Relaxed point defects in C (Fd-3m)

Each is one defect in a periodic cell, named by the atoms that it adds and removes. Nearby atoms may have rearranged, and its site needn't be the most stable one. Unless it was free, the lattice is the bulk crystal's, which may come from another functional.

Al in place of one C atom (AlC127, charge -1), relaxed in r2SCAN:
128
Lattice="7.1207 -7.1207 0 7.1207 0 7.1207 0 -7.1207 7.1207" pbc="T T T"
C 4.876 -3.985 1.328
C 3.135 -2.244 1.328
C 6.549 -5.657 1.462
C 1.463 -0.571 1.46
C 3.998 -4.893 2.226
C 2.226 -3.121 2.226
C 7.587 -8.482 2.252
C 5.756 -6.654 2.253
C 6.678 -7.563 3.118
C 4.876 -5.791 3.134
C 8.455 -5.786 3.119
C 3.114 -4.006 3.113
C 6.682 -3.985 3.134
C 1.33 -2.244 3.133
C 4.897 -2.223 3.113
C 3.135 -0.439 3.133
C 7.569 -10.235 4.004
C 5.786 -8.454 4.005
C 9.346 -8.457 4.01
C 4.004 -6.671 4.004
C 7.564 -6.675 4.006
C 2.226 -4.893 3.999
C 5.782 -4.893 4.011
C 4.003 -3.115 4.004
C 6.677 -9.345 4.895
C 4.896 -7.565 4.895
C 8.456 -7.565 4.897
C 3.134 -5.791 4.876
C 6.676 -5.785 4.896
C 10.236 -5.785 4.895
C 1.329 -3.986 4.876
C 4.897 -4.006 4.896
C 8.456 -4.005 4.895
C 3.114 -2.224 4.896
C 6.682 -2.245 4.875
C 4.876 -0.438 4.875
C 7.587 -11.988 5.757
C 5.786 -10.235 5.786
C 9.346 -10.23 5.783
C 4.005 -8.454 5.786
C 7.564 -8.455 5.785
C 11.118 -8.457 5.782
C 2.252 -6.653 5.757
C 5.785 -6.675 5.785
C 9.344 -6.675 5.786
C 4.01 -4.893 5.783
C 7.564 -4.896 5.785
C 5.782 -3.121 5.783
C 1.463 -5.659 6.549
C 6.549 -0.573 6.546
C 6.678 -11.122 6.677
C 4.896 -9.345 6.675
C 8.456 -9.343 6.675
C 3.12 -7.564 6.676
C 6.676 -7.565 6.675
C 10.234 -7.565 6.675
C 4.898 -5.785 6.675
C 8.456 -5.785 6.675
C 12.013 -5.787 6.676
C 3.134 -3.986 6.681
C 6.676 -4.007 6.674
C 10.236 -4.005 6.675
C 4.876 -2.244 6.681
C 8.455 -2.229 6.676
C 9.373 -11.987 7.543
C 12.876 -8.484 7.543
Al 7.561 -13.796 7.564
C 5.755 -11.987 7.586
C 4.004 -10.236 7.569
C 7.564 -10.233 7.565
C 11.125 -10.235 7.56
C 2.253 -8.484 7.587
C 5.785 -8.455 7.565
C 9.344 -8.455 7.565
C 4.006 -6.675 7.565
C 7.564 -6.675 7.565
C 11.123 -6.675 7.565
C 5.785 -4.896 7.565
C 9.344 -4.896 7.565
C 7.564 -3.117 7.565
C 8.455 -11.122 8.454
C 6.676 -9.343 8.455
C 10.236 -9.345 8.454
C 4.898 -7.565 8.455
C 8.456 -7.565 8.455
C 12.013 -7.563 8.453
C 3.12 -5.786 8.453
C 6.676 -5.785 8.455
C 10.234 -5.785 8.455
C 4.896 -4.005 8.455
C 8.456 -4.007 8.455
C 6.678 -2.228 8.453
C 11.126 -12.017 9.344
C 5.782 -10.229 9.347
C 9.344 -10.234 9.344
C 12.907 -10.236 9.344
C 4.01 -8.457 9.347
C 7.565 -8.455 9.344
C 11.124 -8.454 9.343
C 5.785 -6.675 9.344
C 9.344 -6.675 9.344
C 7.564 -4.896 9.344
C 9.373 -13.818 9.373
C 7.543 -11.986 9.375
C 10.236 -11.126 10.234
C 8.457 -9.345 10.235
C 12.018 -9.344 10.234
C 6.676 -7.565 10.233
C 10.237 -7.565 10.235
C 4.896 -5.785 10.235
C 8.456 -5.785 10.233
C 6.677 -4.005 10.235
C 11.124 -13.8 11.125
C 9.344 -12.017 11.126
C 12.907 -12.017 11.125
C 7.561 -10.235 11.125
C 11.125 -10.235 11.125
C 5.782 -8.457 11.119
C 9.344 -8.454 11.124
C 7.564 -6.675 11.123
C 12.018 -11.127 12.016
C 10.236 -9.345 12.016
C 8.455 -7.564 12.011
C 6.678 -5.787 12.012
C 12.876 -13.817 12.877
C 11.124 -12.017 12.907
C 9.344 -10.236 12.906
C 7.543 -8.485 12.876

Al in place of one C atom (AlC127, charge +1, atomic moments summing to 1.5 μB), loosely relaxed in r2SCAN:
128
Lattice="7.1207 -7.1207 0 7.1207 0 7.1207 0 -7.1207 7.1207" pbc="T T T"
C 4.874 -3.983 1.338
C 3.134 -2.245 1.337
C 6.527 -5.643 1.478
C 1.453 -0.579 1.471
C 5.764 -6.67 2.249
C 4.001 -4.894 2.226
C 2.227 -3.121 2.226
C 7.582 -8.487 2.257
C 6.679 -7.567 3.126
C 4.874 -5.782 3.136
C 8.456 -5.789 3.124
C 3.114 -4.005 3.114
C 6.67 -3.985 3.135
C 1.334 -2.248 3.139
C 4.895 -2.224 3.114
C 3.135 -0.446 3.136
C 7.567 -10.235 4.005
C 5.784 -8.456 4.008
C 9.347 -8.457 4.011
C 4.006 -6.675 4.004
C 7.566 -6.676 4.01
C 2.227 -4.893 3.998
C 5.785 -4.894 4.011
C 4.006 -3.115 4.004
C 6.676 -9.345 4.895
C 4.896 -7.565 4.896
C 8.457 -7.566 4.9
C 3.135 -5.783 4.873
C 6.676 -5.786 4.899
C 10.236 -5.786 4.896
C 1.334 -3.982 4.871
C 4.895 -4.006 4.895
C 8.456 -4.006 4.896
C 3.114 -2.224 4.895
C 6.669 -2.244 4.875
C 4.874 -0.447 4.873
C 7.582 -11.984 5.752
C 5.785 -10.233 5.784
C 9.347 -10.229 5.782
C 4.005 -8.454 5.785
C 7.564 -8.455 5.786
C 11.121 -8.456 5.783
C 2.25 -6.658 5.758
C 5.785 -6.675 5.786
C 9.345 -6.675 5.786
C 4.011 -4.893 5.783
C 7.565 -4.896 5.786
C 5.784 -3.121 5.784
C 1.453 -5.651 6.538
C 6.527 -0.587 6.531
C 6.679 -11.115 6.673
C 4.896 -9.343 6.675
C 8.457 -9.342 6.674
C 3.119 -7.563 6.677
C 6.676 -7.565 6.675
C 10.232 -7.566 6.674
C 4.897 -5.785 6.675
C 8.455 -5.786 6.676
C 12.006 -5.786 6.675
C 3.134 -3.985 6.672
C 6.676 -4.008 6.676
C 10.236 -4.005 6.675
C 4.874 -2.246 6.671
C 8.456 -2.233 6.679
Al 7.569 -13.796 7.564
C 5.765 -11.992 7.569
C 9.369 -11.991 7.55
C 4.006 -10.236 7.563
C 7.565 -10.23 7.564
C 11.127 -10.235 7.566
C 2.249 -8.481 7.58
C 5.786 -8.454 7.565
C 9.345 -8.454 7.565
C 12.886 -8.478 7.561
C 4.007 -6.675 7.565
C 7.565 -6.675 7.565
C 11.121 -6.675 7.565
C 5.785 -4.896 7.565
C 9.345 -4.896 7.564
C 7.566 -3.12 7.566
C 8.456 -11.117 8.451
C 6.676 -9.341 8.455
C 10.236 -9.345 8.454
C 4.897 -7.565 8.455
C 8.455 -7.564 8.454
C 12.006 -7.564 8.454
C 3.119 -5.788 8.453
C 6.676 -5.785 8.454
C 10.232 -5.785 8.455
C 4.896 -4.007 8.455
C 8.457 -4.009 8.456
C 6.679 -2.235 8.457
C 11.126 -12.017 9.344
C 5.785 -10.229 9.346
C 9.346 -10.233 9.344
C 12.905 -10.238 9.346
C 4.011 -8.457 9.347
C 7.566 -8.454 9.344
C 11.123 -8.457 9.346
C 5.785 -6.675 9.343
C 9.345 -6.676 9.344
C 7.564 -4.896 9.344
C 9.37 -13.813 9.372
C 7.562 -11.995 9.366
C 10.235 -11.127 10.234
C 8.456 -9.344 10.233
C 12.017 -9.346 10.236
C 6.676 -7.565 10.231
C 10.236 -7.565 10.234
C 4.896 -5.786 10.233
C 8.457 -5.784 10.23
C 6.676 -4.005 10.235
C 11.127 -13.795 11.126
C 9.346 -12.016 11.127
C 12.905 -12.015 11.122
C 7.57 -10.236 11.125
C 11.124 -10.235 11.125
C 5.784 -8.456 11.119
C 9.345 -8.455 11.123
C 7.566 -6.674 11.119
C 12.017 -11.125 12.015
C 10.235 -9.344 12.016
C 8.456 -7.561 12.006
C 6.679 -5.783 12.003
C 12.885 -13.801 12.881
C 11.123 -12.014 12.904
C 9.346 -10.237 12.905
C 7.562 -8.476 12.884

Al in place of one C atom (AlC127, charge +3), loosely relaxed in r2SCAN:
128
Lattice="7.1207 -7.1207 0 7.1207 0 7.1207 0 -7.1207 7.1207" pbc="T T T"
C 3.136 -2.243 1.35
C 4.873 -3.975 1.353
C 6.528 -5.631 1.491
C 1.464 -0.587 1.489
C 5.78 -6.67 2.247
C 4.008 -4.891 2.229
C 2.232 -3.118 2.23
C 7.583 -8.481 2.258
C 6.68 -7.563 3.135
C 4.873 -5.769 3.145
C 8.457 -5.784 3.134
C 3.114 -4.001 3.119
C 6.662 -3.978 3.143
C 1.339 -2.248 3.147
C 4.894 -2.22 3.118
C 3.137 -0.449 3.144
C 7.569 -10.232 4.009
C 5.79 -8.453 4.014
C 9.354 -8.454 4.016
C 4.014 -6.677 4.008
C 7.571 -6.673 4.017
C 2.232 -4.89 4.002
C 5.792 -4.89 4.015
C 4.014 -3.112 4.009
C 6.677 -9.34 4.902
C 4.898 -7.561 4.903
C 8.458 -7.563 4.906
C 3.138 -5.773 4.873
C 6.677 -5.782 4.907
C 10.238 -5.782 4.902
C 1.339 -3.975 4.871
C 4.894 -4.003 4.9
C 8.458 -4.003 4.902
C 3.115 -2.222 4.899
C 6.661 -2.245 4.875
C 4.874 -0.454 4.873
C 7.583 -11.983 5.76
C 5.79 -10.228 5.788
C 9.353 -10.226 5.788
C 4.011 -8.451 5.789
C 7.571 -8.45 5.792
C 11.129 -8.452 5.789
C 2.251 -6.662 5.765
C 5.792 -6.672 5.792
C 9.352 -6.671 5.791
C 4.016 -4.891 5.789
C 7.572 -4.893 5.791
C 5.792 -3.119 5.788
C 1.464 -5.636 6.529
C 6.528 -0.591 6.527
C 6.681 -11.108 6.678
C 4.898 -9.338 6.679
C 8.458 -9.337 6.679
C 3.122 -7.558 6.682
C 6.677 -7.561 6.68
C 10.233 -7.561 6.68
C 4.899 -5.781 6.68
C 8.457 -5.783 6.681
C 12.007 -5.783 6.68
C 3.136 -3.98 6.669
C 6.678 -4.008 6.681
C 10.238 -4.003 6.679
C 4.874 -2.247 6.664
C 8.457 -2.234 6.681
Al 7.574 -13.793 7.569
C 5.781 -11.996 7.569
C 9.37 -11.991 7.564
C 4.014 -10.233 7.561
C 7.571 -10.225 7.569
C 11.134 -10.23 7.576
C 2.25 -8.474 7.575
C 9.352 -8.45 7.57
C 12.902 -8.468 7.57
C 5.792 -8.45 7.569
C 4.015 -6.672 7.569
C 7.571 -6.672 7.569
C 11.131 -6.672 7.569
C 5.791 -4.894 7.57
C 9.352 -4.893 7.569
C 7.571 -3.118 7.569
C 8.456 -11.109 8.457
C 6.677 -9.336 8.459
C 10.238 -9.34 8.459
C 4.899 -7.562 8.459
C 8.457 -7.56 8.458
C 12.008 -7.561 8.459
C 3.123 -5.786 8.457
C 6.677 -5.782 8.458
C 10.233 -5.782 8.458
C 4.898 -4.004 8.46
C 8.457 -4.007 8.459
C 6.681 -2.236 8.461
C 11.132 -12.013 9.35
C 7.572 -8.45 9.347
C 5.791 -6.671 9.347
C 9.352 -6.672 9.348
C 7.571 -4.893 9.348
C 9.372 -13.802 9.373
C 7.572 -11.994 9.369
C 5.792 -10.226 9.351
C 9.352 -10.229 9.351
C 12.91 -10.235 9.352
C 4.016 -8.452 9.351
C 11.13 -8.454 9.352
C 10.236 -11.123 10.239
C 8.458 -9.34 10.237
C 12.019 -9.342 10.241
C 6.678 -7.561 10.231
C 10.238 -7.562 10.237
C 4.898 -5.782 10.237
C 8.457 -5.781 10.232
C 6.677 -4.003 10.238
C 11.134 -13.788 11.132
C 9.353 -12.012 11.133
C 12.909 -12.01 11.125
C 7.581 -10.232 11.13
C 11.131 -10.232 11.129
C 5.792 -8.453 11.122
C 9.353 -8.453 11.126
C 7.571 -6.671 11.123
C 12.019 -11.121 12.02
C 10.238 -9.341 12.02
C 8.457 -7.56 12.005
C 6.68 -5.78 12.003
C 12.9 -13.794 12.891
C 11.13 -12.011 12.907
C 9.353 -10.235 12.908
C 7.572 -8.47 12.891

Al in place of one C atom (AlC127, atomic moments summing to 0.8 μB), loosely relaxed in r2SCAN:
128
Lattice="7.1207 -7.1207 0 7.1207 0 7.1207 0 -7.1207 7.1207" pbc="T T T"
C 4.871 -3.983 1.331
C 3.134 -2.241 1.33
C 6.525 -5.656 1.462
C 1.451 -0.565 1.457
C 5.756 -6.661 2.249
C 3.997 -4.891 2.226
C 2.226 -3.118 2.226
C 7.588 -8.484 2.253
C 6.678 -7.565 3.119
C 4.871 -5.786 3.135
C 8.457 -5.791 3.117
C 3.11 -4.004 3.113
C 6.67 -3.988 3.129
C 1.327 -2.244 3.133
C 4.894 -2.222 3.113
C 3.134 -0.439 3.133
C 7.57 -10.234 4.004
C 5.785 -8.453 4.005
C 9.346 -8.457 4.008
C 4.004 -6.671 4.003
C 7.564 -6.675 4.007
C 2.226 -4.891 3.999
C 5.782 -4.893 4.009
C 4.005 -3.114 4.004
C 6.676 -9.345 4.893
C 4.896 -7.563 4.894
C 8.456 -7.565 4.896
C 3.134 -5.788 4.875
C 6.675 -5.784 4.895
C 10.233 -5.785 4.893
C 1.327 -3.985 4.874
C 4.894 -4.004 4.896
C 8.455 -4.005 4.894
C 3.11 -2.223 4.894
C 6.67 -2.238 4.879
C 4.871 -0.44 4.873
C 7.588 -11.985 5.754
C 5.785 -10.233 5.785
C 9.346 -10.23 5.781
C 4.006 -8.453 5.785
C 7.564 -8.454 5.784
C 11.118 -8.457 5.781
C 2.255 -6.65 5.756
C 5.786 -6.674 5.784
C 9.342 -6.674 5.785
C 4.01 -4.892 5.782
C 7.563 -4.894 5.785
C 5.782 -3.118 5.785
C 6.525 -0.571 6.547
C 1.452 -5.662 6.551
C 6.678 -11.119 6.673
C 4.895 -9.344 6.674
C 8.456 -9.343 6.673
C 3.12 -7.562 6.676
C 6.676 -7.564 6.674
C 10.231 -7.565 6.673
C 4.898 -5.784 6.673
C 8.454 -5.784 6.674
C 12.003 -5.784 6.674
C 3.133 -3.985 6.678
C 6.675 -4.005 6.675
C 10.233 -4.002 6.674
C 4.871 -2.244 6.677
C 8.457 -2.227 6.68
C 9.376 -11.987 7.541
Al 7.575 -13.795 7.563
C 5.756 -11.99 7.576
C 4.004 -10.235 7.567
C 7.564 -10.231 7.563
C 11.125 -10.234 7.562
C 2.255 -8.481 7.588
C 5.785 -8.454 7.564
C 9.342 -8.454 7.564
C 12.877 -8.479 7.553
C 4.008 -6.674 7.564
C 7.563 -6.674 7.564
C 11.118 -6.674 7.564
C 5.784 -4.894 7.565
C 9.342 -4.894 7.564
C 7.565 -3.116 7.565
C 8.457 -11.121 8.448
C 6.675 -9.342 8.454
C 10.234 -9.345 8.453
C 4.898 -7.565 8.454
C 8.454 -7.564 8.453
C 12.002 -7.564 8.454
C 3.121 -5.786 8.452
C 6.675 -5.784 8.454
C 10.229 -5.783 8.455
C 4.896 -4.003 8.455
C 8.455 -4.006 8.455
C 6.679 -2.229 8.455
C 11.126 -12.015 9.343
C 5.782 -10.229 9.345
C 9.344 -10.234 9.343
C 12.905 -10.235 9.344
C 4.01 -8.456 9.346
C 7.564 -8.453 9.344
C 11.12 -8.454 9.345
C 5.784 -6.673 9.343
C 9.342 -6.674 9.344
C 7.563 -4.894 9.344
C 9.376 -13.819 9.372
C 7.56 -12 9.358
C 10.235 -11.126 10.233
C 8.455 -9.344 10.233
C 12.016 -9.344 10.234
C 6.674 -7.563 10.232
C 10.233 -7.563 10.235
C 4.895 -5.784 10.234
C 8.455 -5.782 10.232
C 6.676 -4.003 10.235
C 11.125 -13.797 11.125
C 9.343 -12.016 11.124
C 12.905 -12.015 11.123
C 7.567 -10.234 11.125
C 11.123 -10.234 11.125
C 5.782 -8.454 11.12
C 9.343 -8.453 11.124
C 7.564 -6.673 11.122
C 12.015 -11.124 12.015
C 10.234 -9.342 12.016
C 8.457 -7.558 12.011
C 6.678 -5.783 12.008
C 12.877 -13.807 12.879
C 11.12 -12.014 12.904
C 9.343 -10.235 12.905
C 7.561 -8.468 12.89

Al in place of one C atom (AlC127, charge +2, atomic moments summing to 2.3 μB), loosely relaxed in r2SCAN:
128
Lattice="7.1207 -7.1207 0 7.1207 0 7.1207 0 -7.1207 7.1207" pbc="T T T"
C 4.873 -3.983 1.341
C 3.135 -2.247 1.345
C 6.539 -5.646 1.478
C 1.486 -0.597 1.489
C 7.57 -8.478 2.249
C 3.999 -4.894 2.226
C 2.226 -3.122 2.227
C 5.761 -6.667 2.25
C 6.676 -7.563 3.127
C 4.872 -5.781 3.138
C 8.453 -5.784 3.129
C 3.115 -4.006 3.114
C 6.668 -3.983 3.137
C 1.34 -2.248 3.138
C 4.896 -2.225 3.115
C 3.134 -0.455 3.136
C 7.565 -10.235 4.004
C 5.784 -8.457 4.008
C 9.346 -8.456 4.011
C 4.002 -6.679 4.007
C 7.565 -6.675 4.012
C 2.225 -4.894 3.998
C 5.783 -4.894 4.011
C 4.005 -3.115 4.004
C 6.675 -9.345 4.896
C 4.896 -7.564 4.896
C 8.455 -7.565 4.901
C 3.134 -5.775 4.874
C 6.675 -5.785 4.9
C 10.235 -5.786 4.897
C 1.34 -3.981 4.871
C 4.896 -4.005 4.894
C 8.455 -4.007 4.897
C 3.115 -2.224 4.895
C 6.668 -2.247 4.872
C 4.872 -0.449 4.871
C 7.57 -11.993 5.76
C 5.784 -10.233 5.784
C 9.346 -10.229 5.782
C 4.008 -8.457 5.783
C 7.564 -8.455 5.786
C 11.12 -8.456 5.783
C 2.246 -6.675 5.762
C 5.786 -6.675 5.786
C 9.344 -6.674 5.786
C 4.012 -4.893 5.783
C 7.565 -4.897 5.787
C 5.784 -3.121 5.784
C 1.486 -5.632 6.519
C 6.539 -0.584 6.531
C 6.676 -11.114 6.677
C 4.897 -9.343 6.676
C 8.455 -9.34 6.675
C 3.127 -7.564 6.676
C 6.675 -7.565 6.676
C 10.231 -7.565 6.675
C 4.899 -5.785 6.675
C 8.455 -5.786 6.676
C 12.005 -5.787 6.676
C 3.135 -3.983 6.664
C 6.675 -4.01 6.674
C 10.235 -4.007 6.675
C 4.873 -2.246 6.668
C 8.453 -2.238 6.674
Al 7.568 -13.796 7.564
C 5.762 -11.992 7.571
C 9.366 -11.995 7.564
C 4.003 -10.234 7.561
C 7.565 -10.229 7.565
C 11.124 -10.238 7.568
C 2.245 -8.476 7.566
C 5.787 -8.455 7.565
C 9.345 -8.454 7.565
C 12.883 -8.479 7.559
C 4.012 -6.675 7.565
C 7.565 -6.675 7.565
C 11.121 -6.675 7.565
C 5.787 -4.896 7.564
C 9.345 -4.896 7.564
C 7.565 -3.121 7.565
C 8.453 -11.112 8.456
C 6.675 -9.341 8.456
C 10.235 -9.344 8.454
C 4.899 -7.566 8.455
C 8.455 -7.564 8.453
C 12.005 -7.563 8.453
C 3.126 -5.787 8.454
C 6.675 -5.785 8.454
C 10.231 -5.785 8.455
C 4.897 -4.007 8.454
C 8.455 -4.011 8.454
C 6.676 -2.237 8.453
C 11.129 -12.014 9.347
C 5.784 -10.23 9.346
C 9.347 -10.232 9.346
C 12.905 -10.238 9.347
C 4.012 -8.457 9.347
C 7.566 -8.454 9.343
C 11.124 -8.457 9.345
C 5.786 -6.675 9.343
C 9.344 -6.676 9.343
C 7.564 -4.895 9.344
C 9.366 -13.796 9.368
C 7.56 -11.99 9.372
C 10.235 -11.126 10.235
C 8.455 -9.344 10.233
C 12.016 -9.345 10.235
C 6.675 -7.566 10.23
C 10.235 -7.565 10.233
C 4.896 -5.786 10.233
C 8.455 -5.785 10.229
C 6.675 -4.006 10.234
C 11.123 -13.792 11.123
C 9.347 -12.014 11.13
C 12.904 -12.014 11.122
C 7.57 -10.235 11.125
C 11.125 -10.235 11.125
C 5.783 -8.457 11.119
C 9.347 -8.457 11.12
C 7.565 -6.675 11.117
C 12.016 -11.125 12.015
C 10.235 -9.345 12.015
C 8.453 -7.566 12.001
C 6.676 -5.787 12.002
C 12.881 -13.804 12.879
C 11.124 -12.014 12.904
C 9.347 -10.239 12.904
C 7.56 -8.481 12.878
